Relaxed structures from a DFT study of an N vacancy near the interface of Si3N4 on the polar faces of GaN

They can include metastable forms and reference structures, such as a clean host or a free molecule. Learned potentials proposed many of the starting structures, and made any amorphous part.

A periodic cell (Ga150H42N291Si100, charge +2, net moment 1 μB), relaxed in HSE06:
583
Lattice="11.0371 11.4701 0 -11.9201 11.4701 0 -0.2932 -0.2245 23.9293" pbc="T T T"
H -4.283 10.294 0.02
H 7.235 10.302 0.017
N -1.739 12.664 0.343
N 9.721 12.704 0.443
N 0.03 6.63 0.539
N -0.416 18.095 0.535
N -2.732 15.88 0.63
N -2.295 4.408 0.681
Ga -3.156 13.967 0.728
N 0.765 3.567 0.834
N 2.164 8.856 0.833
N -0.944 9.633 0.789
N -7.158 11.099 0.783
N 4.301 11.088 0.769
N 6.551 13.435 0.813
N -8.062 14.185 0.846
N 3.392 14.184 0.827
N 0.308 15.029 0.816
N -5.786 16.449 0.756
N 5.687 16.452 0.758
N 1.723 20.331 0.831
N -1.384 21.107 0.785
N 3.057 5.775 0.886
N -3.177 7.356 0.926
N -6.218 8.079 0.896
N 5.263 8.079 0.893
N -10.23 11.906 0.864
N 1.24 11.898 0.868
N 2.608 17.245 0.88
N -3.615 18.816 0.925
N -4.069 10.403 1.002
N 7.415 10.4 1.004
N -4.858 13.465 1.065
Ga 8.297 13.971 1.247
Ga -1.346 7.83 1.344
Ga -2.255 10.959 1.289
Ga 9.227 10.976 1.312
Ga -0.038 13.149 1.323
Ga -1.788 19.315 1.344
Ga 0.399 1.683 1.358
Ga -0.53 4.874 1.411
Ga 4.747 6.272 1.415
Ga 1.777 7.028 1.364
Ga 0.839 10.173 1.389
Ga 6.086 11.741 1.444
Ga 2.939 12.372 1.44
Ga 5.249 14.644 1.402
Ga -6.246 14.684 1.442
Ga -0.962 16.349 1.389
Ga -4.075 17.023 1.44
Ga 4.31 17.726 1.41
Ga 1.339 18.502 1.36
Ga 0.395 21.655 1.39
Ga 2.574 4.084 1.465
Ga -3.636 5.556 1.454
Ga -7.566 9.336 1.488
Ga 3.914 9.341 1.488
Ga -5.391 11.711 1.478
Ga -8.545 12.373 1.459
Ga 2.143 15.549 1.456
Ga -4.483 8.604 1.559
Ga 6.997 8.615 1.552
N 0.346 1.742 3.336
N -0.522 4.835 3.334
N -1.385 7.848 3.309
N 9.212 10.935 3.294
N -2.288 10.961 3.284
N -0.131 13.225 3.316
N 8.349 13.975 3.267
N -0.974 16.285 3.321
N 1.239 18.551 3.346
N -1.824 19.308 3.309
N 2.553 4.005 3.407
N -3.612 5.549 3.375
N 4.813 6.315 3.386
N 1.683 7.092 3.351
N -7.581 9.353 3.408
N 3.9 9.364 3.408
N 0.799 10.124 3.363
N -5.41 11.646 3.425
N 6.083 11.663 3.397
N -8.452 12.417 3.413
N 3.023 12.42 3.395
N -6.297 14.743 3.396
N 5.202 14.73 3.363
N 2.111 15.464 3.399
N -4.054 16.991 3.368
N 4.366 17.783 3.381
N 0.364 21.588 3.363
N -4.484 8.614 3.463
N 6.994 8.606 3.457
Ga 0.782 3.51 4
Ga -2.277 4.265 3.981
Ga 3.012 5.81 3.984
Ga -0.06 6.597 4.018
Ga -3.137 7.326 4.02
Ga 2.117 8.858 4.024
Ga -0.949 9.623 3.981
Ga -4.038 10.409 4.033
Ga 7.448 10.429 4.006
Ga -10.257 11.918 3.989
Ga 1.251 11.911 3.981
Ga 9.639 12.707 3.991
Ga 6.565 13.465 3.953
Ga 3.456 14.204 4.026
Ga 0.358 14.98 4.005
Ga -5.836 16.513 4.048
Ga 5.654 16.495 4.02
Ga 2.578 17.27 3.978
Ga -0.495 18.085 4.019
Ga -3.577 18.823 4.019
Ga 1.665 20.324 4.024
Ga -1.4 21.12 3.978
Ga -6.259 8.073 4.061
Ga 5.219 8.088 4.06
Ga -7.184 11.126 4.078
Ga 4.339 11.157 4.055
Ga -1.735 12.597 4.086
Ga -5.13 13.407 4.064
Ga -8.079 14.205 4.053
Ga -2.685 15.865 4.066
N -2.271 4.272 5.93
N 3.014 5.803 5.946
N -0.964 9.648 5.933
N 6.559 13.454 5.924
N 2.571 17.27 5.941
N -1.402 21.11 5.934
N -1.394 1.219 5.953
N 0.799 3.508 5.953
N -0.074 6.581 5.961
N -3.144 7.341 5.957
N -6.261 8.092 5.991
N 5.219 8.093 5.99
N 2.121 8.875 5.968
N -4.034 10.41 5.971
N 7.447 10.409 5.955
N -7.149 11.152 6.011
N 4.334 11.157 5.995
N -10.242 11.923 5.96
N 1.232 11.929 5.95
N -1.837 12.685 5.986
N -4.936 13.45 5.963
N -8.032 14.209 5.991
N 3.452 14.21 5.973
N 0.357 14.975 5.952
N -2.714 15.742 5.96
N -5.814 16.501 5.975
N 5.666 16.499 5.958
N -0.519 18.043 5.958
N -3.586 18.805 5.954
N 1.678 20.339 5.968
Ga 0.368 1.729 6.627
Ga -2.724 2.489 6.585
Ga 2.558 4.027 6.612
Ga -0.51 4.786 6.595
Ga -3.602 5.546 6.567
Ga 4.767 6.307 6.612
Ga 1.702 7.084 6.598
Ga -1.384 7.869 6.607
Ga -4.486 8.608 6.589
Ga 6.994 8.627 6.582
Ga -7.598 9.357 6.625
Ga 3.887 9.371 6.616
Ga -10.681 10.147 6.625
Ga 0.802 10.148 6.625
Ga -2.278 10.882 6.646
Ga 9.207 10.909 6.612
Ga -5.38 11.647 6.638
Ga 6.112 11.678 6.599
Ga -8.492 12.429 6.64
Ga 3.002 12.433 6.622
Ga -3.172 13.957 6.607
Ga -6.28 14.729 6.631
Ga 5.228 14.709 6.591
Ga 2.137 15.491 6.603
Ga -0.926 16.259 6.619
Ga -4.061 17.036 6.596
Ga 4.335 17.762 6.602
Ga 1.266 18.55 6.598
Ga -1.825 19.346 6.608
Ga -0.048 13.205 6.652
N -2.726 2.494 8.535
N -0.493 4.789 8.542
N -3.605 5.562 8.5
N -6.697 6.284 8.545
N 1.711 7.085 8.535
N -4.489 8.624 8.526
N 6.992 8.623 8.521
N 3.887 9.354 8.55
N -3.171 13.963 8.541
N 5.219 14.703 8.539
N -4.048 17.032 8.515
N 1.268 18.553 8.534
N 0.382 1.725 8.595
N 2.57 4.017 8.563
N 4.782 6.286 8.551
N -1.376 7.903 8.551
N -7.594 9.351 8.557
N -10.669 10.143 8.591
N 0.808 10.146 8.589
N -2.273 10.904 8.586
N 9.208 10.905 8.569
N -5.38 11.659 8.578
N 6.101 11.661 8.557
N -8.481 12.432 8.586
N 2.997 12.432 8.573
N -0.06 13.196 8.604
N -6.262 14.705 8.561
N 2.128 15.485 8.556
N -0.934 16.256 8.553
N -1.818 19.369 8.551
Ga -2.28 4.297 9.131
Ga -0.06 6.597 9.143
Ga -3.15 7.348 9.128
Ga 5.228 8.081 9.148
Ga -2.721 15.768 9.145
Ga -0.5 18.071 9.15
Ga -3.591 18.827 9.134
Ga -1.4 1.225 9.196
Ga 0.824 3.511 9.247
Ga -5.356 5.012 9.16
Ga 3.005 5.798 9.209
Ga -6.252 8.075 9.15
Ga -9.354 8.854 9.228
Ga 2.13 8.855 9.224
Ga -4.044 10.387 9.211
Ga 7.438 10.396 9.192
Ga -7.174 11.133 9.195
Ga 4.315 11.138 9.179
Ga -1.84 12.693 9.21
Ga -4.937 13.445 9.208
Ga 6.546 13.446 9.188
Ga -8.038 14.216 9.234
Ga 3.453 14.216 9.218
Ga -5.803 16.488 9.179
Ga 2.567 17.266 9.204
Ga -0.935 9.671 9.299
Ga -10.225 11.908 9.289
Ga 1.264 11.905 9.29
Ga 0.392 14.982 9.257
Ga -1.382 21.148 9.289
N -3.138 7.372 11.039
N -3.579 18.842 11.042
N -1.419 1.24 11.133
N -2.283 4.336 11.052
N -5.34 4.978 11.107
N 3.003 5.799 11.15
N -0.063 6.631 11.06
N -6.236 8.041 11.082
N 5.245 8.041 11.08
N -7.204 11.085 11.124
N 4.278 11.087 11.112
N -1.862 12.71 11.141
N -2.724 15.805 11.06
N -5.781 16.449 11.12
N 2.561 17.269 11.145
N -0.504 18.1 11.063
N 0.826 3.525 11.238
N -9.337 8.827 11.181
N 2.144 8.828 11.176
N -4.053 10.39 11.171
N 7.427 10.39 11.158
N -4.931 13.428 11.165
N 6.549 13.428 11.153
N -8.028 14.222 11.181
N 3.452 14.222 11.169
N 0.386 14.995 11.242
N -0.928 9.737 11.322
N -10.209 11.891 11.262
N 1.272 11.892 11.261
N -1.371 21.208 11.317
Ga -2.708 2.561 11.699
Ga -0.522 4.863 11.656
Ga -3.61 5.616 11.719
Ga -6.682 6.244 11.71
Ga 4.793 6.248 11.716
Ga -1.391 7.89 11.738
Ga -4.483 8.578 11.713
Ga 6.996 8.584 11.71
Ga -5.449 11.623 11.729
Ga 6.033 11.625 11.717
Ga -3.15 14.031 11.708
Ga -0.961 16.334 11.662
Ga -4.051 17.09 11.727
Ga -1.831 19.364 11.738
Ga 0.347 1.709 11.849
Ga 1.671 7.048 11.82
Ga -7.552 9.272 11.757
Ga 3.929 9.276 11.752
Ga -6.26 14.682 11.788
Ga 5.223 14.681 11.775
Ga 1.232 18.517 11.822
Ga 2.6 4.05 11.931
Ga -2.354 10.996 11.878
Ga 9.124 10.999 11.868
Ga -8.44 12.426 11.873
Ga 3.046 12.427 11.864
Ga -0.09 13.177 11.852
Ga 2.166 15.519 11.927
Ga -10.554 10.1 12.011
Ga 0.93 10.098 12.01
H 0.209 1.517 13.392
H 3.291 12.577 13.444
H -0.235 12.985 13.394
N -2.53 2.946 13.549
H -8.195 12.574 13.452
N -0.681 5.191 13.588
N -3.393 5.766 13.632
N -6.459 6.089 13.602
N 5.019 6.088 13.607
N -1.485 7.807 13.633
N -4.496 8.269 13.599
N 6.985 8.269 13.597
N -5.811 11.483 13.561
N 5.671 11.481 13.551
N -2.974 14.419 13.554
N -1.121 16.663 13.591
N -3.832 17.238 13.638
N -1.924 19.28 13.632
N 1.398 7.124 13.741
N -7.421 8.67 13.744
N 4.063 8.667 13.741
N 0.958 18.596 13.742
N 2.952 4.272 13.805
N 2.515 15.743 13.8
N 1.58 9.806 13.949
N -2.89 11.465 13.939
N 8.59 11.465 13.936
N -6.341 14.594 13.88
N 5.141 14.593 13.87
H -0.014 4.529 14.01
N -9.912 9.81 13.959
H -0.453 16.002 14.013
Si -2.322 4.566 14.08
H -7.213 9.602 14.129
H 4.267 9.6 14.126
H 6.112 14.848 14.084
H -5.371 14.85 14.095
Si -2.762 16.038 14.085
Si -3.079 7.405 14.152
Si -5.984 7.597 14.196
Si 5.499 7.597 14.197
Si -3.517 18.88 14.153
Si -0.22 6.827 14.266
Si -0.659 18.302 14.266
Si -7.367 16.109 14.366
Si 4.119 16.108 14.359
H 0.457 2.655 14.467
Si 2.388 8.327 14.479
H -2.15 10.971 14.487
H 9.328 10.971 14.486
H 0.025 14.128 14.46
Si 1.941 19.804 14.484
Si -4.513 11.178 14.627
Si 6.967 11.177 14.62
Si -6.301 12.808 14.597
Si 5.179 12.806 14.587
Si -3.073 13.184 14.716
Si 8.406 13.184 14.714
N 0.559 3.397 15.162
Si 0.918 10.595 15.241
N 0.127 14.866 15.158
Si 2.18 3.907 15.277
Si -10.575 10.598 15.254
N -4.649 12.841 15.296
N 6.829 12.84 15.288
Si 1.747 15.379 15.273
N -10.388 12.274 15.51
N 1.104 12.272 15.494
N -2.269 4.32 15.746
N -0.786 10.646 15.654
N -2.705 15.788 15.749
N -1.239 22.119 15.677
N 2.941 14.213 15.848
N -1.37 1.835 15.91
N -5.785 7.643 15.906
N 5.701 7.641 15.906
N -3.01 7.846 15.858
N -4.884 10.17 15.929
N 6.595 10.17 15.924
N -7.253 11.94 15.91
N 4.23 11.936 15.902
N -1.802 13.304 15.901
N -8.546 14.211 15.854
N -3.446 19.323 15.857
N -0.389 6.776 16.014
N -0.825 18.253 16.014
N -7.214 16.3 16.095
N 4.273 16.302 16.089
Si -0.86 3.459 16.175
N -8.671 8.04 16.173
N 2.814 8.034 16.169
Si -1.292 14.927 16.169
Si -0.089 0.806 16.28
Si -0.517 12.273 16.256
Si -8.891 12.649 16.283
Si 2.598 12.649 16.273
H -2.436 5.106 16.358
N 1.952 5.25 16.408
Si -4.44 8.58 16.435
Si 7.043 8.585 16.435
H -2.862 16.577 16.361
N 1.518 16.721 16.406
Si -1.67 7.574 16.894
Si -7.099 7.928 16.901
Si 4.386 7.925 16.899
N -10.184 10.029 16.894
N 1.302 10.024 16.881
Si -6.202 10.862 16.915
Si 5.282 10.863 16.914
Si -2.107 19.052 16.894
Si -7.383 14.811 16.988
Si 4.108 14.811 16.981
H -5.499 13.526 17.074
H 5.983 13.514 17.06
Si 3.446 5.393 17.206
Si 0.495 5.746 17.156
Si 3.015 16.863 17.202
Si 0.061 17.221 17.151
Si -0.351 10.192 17.274
Si -0.798 21.669 17.294
N -7.229 9.577 17.524
N 4.254 9.575 17.519
N -0.408 4.212 17.617
Si -8.962 9.166 17.595
Si 2.521 9.161 17.589
N -0.842 15.684 17.61
N -6.225 13.83 17.727
N 5.261 13.821 17.716
H -5.108 17.522 17.845
H -4.668 6.059 17.863
N -1.162 8.91 17.921
N -9.324 12.824 17.93
N 2.163 12.827 17.918
N -1.608 20.383 17.933
N -0.135 0.315 18.003
N -0.564 11.783 17.974
N -2.073 6.433 18.096
N 4.07 6.696 18.102
N -4.392 8.765 18.15
N -2.513 17.902 18.088
N 3.627 18.169 18.103
N 3.506 4.004 18.212
N 7.093 8.765 18.15
N -5.075 11.588 18.171
N 6.416 11.586 18.169
N 3.078 15.475 18.204
H -9.885 12.089 18.332
H 1.621 12.084 18.33
N 0.61 6.744 18.588
H -3.155 13.614 18.608
N 0.17 18.216 18.587
H 8.316 13.613 18.657
Si -3.541 5.999 18.809
Si -3.983 17.467 18.793
Si -4.104 10.359 18.863
Si 7.379 10.358 18.873
Si -9.236 14.197 18.941
Si 2.251 14.2 18.927
Si -1.85 15.363 19.037
N -1.822 2.21 19.124
Si -1.411 3.893 19.054
Si -6.021 12.741 19.144
Si 5.48 12.745 19.145
N -2.268 13.677 19.099
N -3.115 4.433 19.348
N -9.36 8.849 19.334
N 2.122 8.843 19.324
N -3.559 15.898 19.334
Si -1.105 0.687 19.417
Si -0.903 6.514 19.378
Si -1.541 12.152 19.364
Si -1.346 17.985 19.37
N -2.488 10.675 19.46
N 8.987 10.673 19.497
Si -1.358 9.299 19.616
Si -1.8 20.773 19.63
Si -4.969 8.128 19.713
Si 6.508 8.124 19.711
Si 4.28 6.277 19.817
Si 3.843 17.748 19.82
Si 1.612 7.265 19.931
Si 1.171 18.739 19.93
N 1.321 3.031 19.978
N -6.932 11.395 19.96
N 4.555 11.403 19.95
N 0.875 14.509 19.95
N -0.539 4.978 20.081
N -8.081 13.751 20.113
N 3.377 13.764 20.125
N -0.986 16.447 20.073
N -6.482 16.36 20.182
N 4.994 16.378 20.183
N -4.415 18.33 20.247
N 2.574 5.862 20.273
N -3.971 6.872 20.261
N -1.573 7.783 20.314
N -6.575 7.929 20.269
N 4.905 7.92 20.269
N -4.828 9.759 20.311
N 6.65 9.751 20.313
N 2.128 17.333 20.27
N -2.013 19.25 20.311
Si -4.361 4.045 20.438
N -5.501 13.929 20.38
N 5.962 13.951 20.361
Si -4.812 15.515 20.416
N -9.77 11.79 20.515
N 1.717 11.787 20.489
Si 1.136 4.661 20.612
N -0.013 9.892 20.567
Si -9.754 10.064 20.575
Si 1.732 10.061 20.559
Si 0.696 16.134 20.594
N -0.459 21.361 20.588
Si -6.689 9.733 20.796
Si 4.794 9.739 20.794
Si -8.137 12.195 20.803
Si 3.348 12.199 20.792
Si -7.013 14.821 20.762
Si 4.462 14.835 20.751
Si 0.719 13.078 21.018
N -0.479 0.939 21.139
Si 1.141 1.602 21.056
H -0.369 10.703 21.08
N -0.901 12.418 21.076
H -0.818 22.173 21.104
Si -2.775 7.393 21.469
N 0.702 7.364 21.547
H 0.155 8.222 21.491
N 0.264 18.837 21.55
Si -3.223 18.862 21.453
H -0.282 19.697 21.498
N -8.329 9.887 21.674
N 3.151 9.886 21.659
H -4.314 12.412 21.766
Si -4.212 10.101 21.905
Si 7.27 10.096 21.91
N -3.55 11.789 22.052
N 7.935 11.752 22.148
N -4.11 4.302 22.175
N -4.554 15.765 22.165
N 0.782 4.832 22.324
N 8.207 8.746 22.326
N -3.254 8.773 22.33
N 0.33 16.296 22.31
N -2.364 17.514 22.344
N -1.931 6.037 22.363
N -5.936 10.146 22.401
N 5.54 10.146 22.398
Si -2.085 12.719 22.376
N -7.391 15.094 22.42
N 4.08 15.102 22.41
Si -1.666 1.26 22.498
N 1.686 2.302 22.546
N -1.35 3.036 22.526
H 7.129 12.299 22.467
N -7.828 12.41 22.481
N 3.637 12.404 22.471
N 1.234 13.764 22.523
N -1.817 14.497 22.495
H -5.986 6.12 22.565
H 5.497 6.128 22.565
Si -0.163 6.236 22.636
Si -0.597 17.71 22.629
Si -2.505 4.401 22.834
Si -2.938 15.904 22.77
Si 4.059 10.824 22.945
Si -6.136 16.197 22.926
Si 5.349 16.191 22.933
Si 0.383 3.355 23.04
Si -7.416 10.825 22.951
Si -8.491 13.872 23.048
Si 2.995 13.873 23.032
Si -0.052 14.817 23.02
H 1.924 8.632 23.742
H -1.308 9.385 23.699
H 1.484 20.107 23.74
H -1.75 20.867 23.696
H -3.52 7.281 23.846
H -6.47 7.904 23.807
H 5.006 7.911 23.805
H -3.959 18.755 23.845
